Relaxed structures from a DFT study of the bcc Mo(001) / 4 atomic planes of rock-salt TiN(001) / bcc Mo(001) junction

They can include metastable forms and reference structures, such as a clean host or a free molecule. Learned potentials proposed many of the starting structures, and made any amorphous part.

The stack (Mo28N8Ti8), relaxed in r2SCAN under constraints:
44
Lattice="4.344 0 0 0 4.344 0 0 0 43" pbc="T T F"
Mo 2.172 0 6.5
Mo 0 2.172 6.5
Mo 0 0 8.104
Mo 2.172 2.172 8.104
Mo 2.172 0 9.707
Mo 0 2.172 9.707
Mo 0 0 11.331
Mo 2.172 2.172 11.331
Mo 2.172 0 12.912
Mo 0 2.172 12.912
Mo 0 0 14.542
Mo 2.172 2.172 14.542
Mo 2.172 0 16.076
Mo 0 2.172 16.076
Ti 0 0 18.027
Ti 2.172 2.172 18.027
N 2.172 0 18.129
N 0 2.172 18.129
Ti 2.172 0 20.117
Ti 0 2.172 20.117
N 0 0 20.155
N 2.172 2.172 20.155
N 2.172 0 22.239
N 0 2.172 22.239
Ti 0 0 22.278
Ti 2.172 2.172 22.278
N 0 0 24.265
N 2.172 2.172 24.265
Ti 2.172 0 24.367
Ti 0 2.172 24.367
Mo 0 0 26.318
Mo 2.172 2.172 26.318
Mo 2.172 0 27.852
Mo 0 2.172 27.852
Mo 0 0 29.482
Mo 2.172 2.172 29.482
Mo 2.172 0 31.062
Mo 0 2.172 31.062
Mo 0 0 32.685
Mo 2.172 2.172 32.685
Mo 2.172 0 34.289
Mo 0 2.172 34.289
Mo 0 0 35.893
Mo 2.172 2.172 35.893

One of the parted halves (Mo14N8Ti8), relaxed in r2SCAN with the first 6 atoms held:
30
Lattice="4.344 0 0 0 4.344 0 0 0 43" pbc="T T F"
Mo 2.172 0 6.5
Mo 0 2.172 6.5
Mo 0 0 8.104
Mo 2.172 2.172 8.104
Mo 2.172 0 9.707
Mo 0 2.172 9.707
Mo 2.173 2.172 11.33
Mo 0.001 4.343 11.33
Mo 2.175 0 12.915
Mo 0.003 2.171 12.915
Mo 2.178 2.172 14.543
Mo 0.006 4.343 14.543
Mo 2.179 0 16.069
Mo 0.008 2.172 16.068
Ti 2.18 2.172 18.001
Ti 0.008 4.343 18.001
N 2.18 0 18.139
N 0.008 2.172 18.139
N 2.18 2.171 20.143
N 0.008 4.343 20.143
Ti 0.008 2.171 20.155
Ti 2.18 4.342 20.155
N 0.008 2.17 22.261
Ti 2.18 2.17 22.273
Ti 0.008 4.342 22.273
N 2.18 4.342 22.261
Ti 0.009 2.169 24.243
Ti 2.179 4.343 24.243
N 2.18 2.169 24.393
N 0.008 4.342 24.393

One of the parted halves (Mo14), relaxed in r2SCAN with the first 6 atoms held:
14
Lattice="4.344 0 0 0 4.344 0 0 0 43" pbc="T T F"
Mo 0 0 32.685
Mo 2.172 2.172 32.685
Mo 2.172 0 34.289
Mo 0 2.172 34.289
Mo 0 0 35.893
Mo 2.172 2.172 35.893
Mo 2.17 2.396 26.368
Mo 0.005 4.125 26.368
Mo 2.174 0.017 27.87
Mo 0.001 2.159 27.869
Mo 0.001 0 29.476
Mo 2.173 2.176 29.476
Mo 2.172 0.001 31.081
Mo 0 2.172 31.081
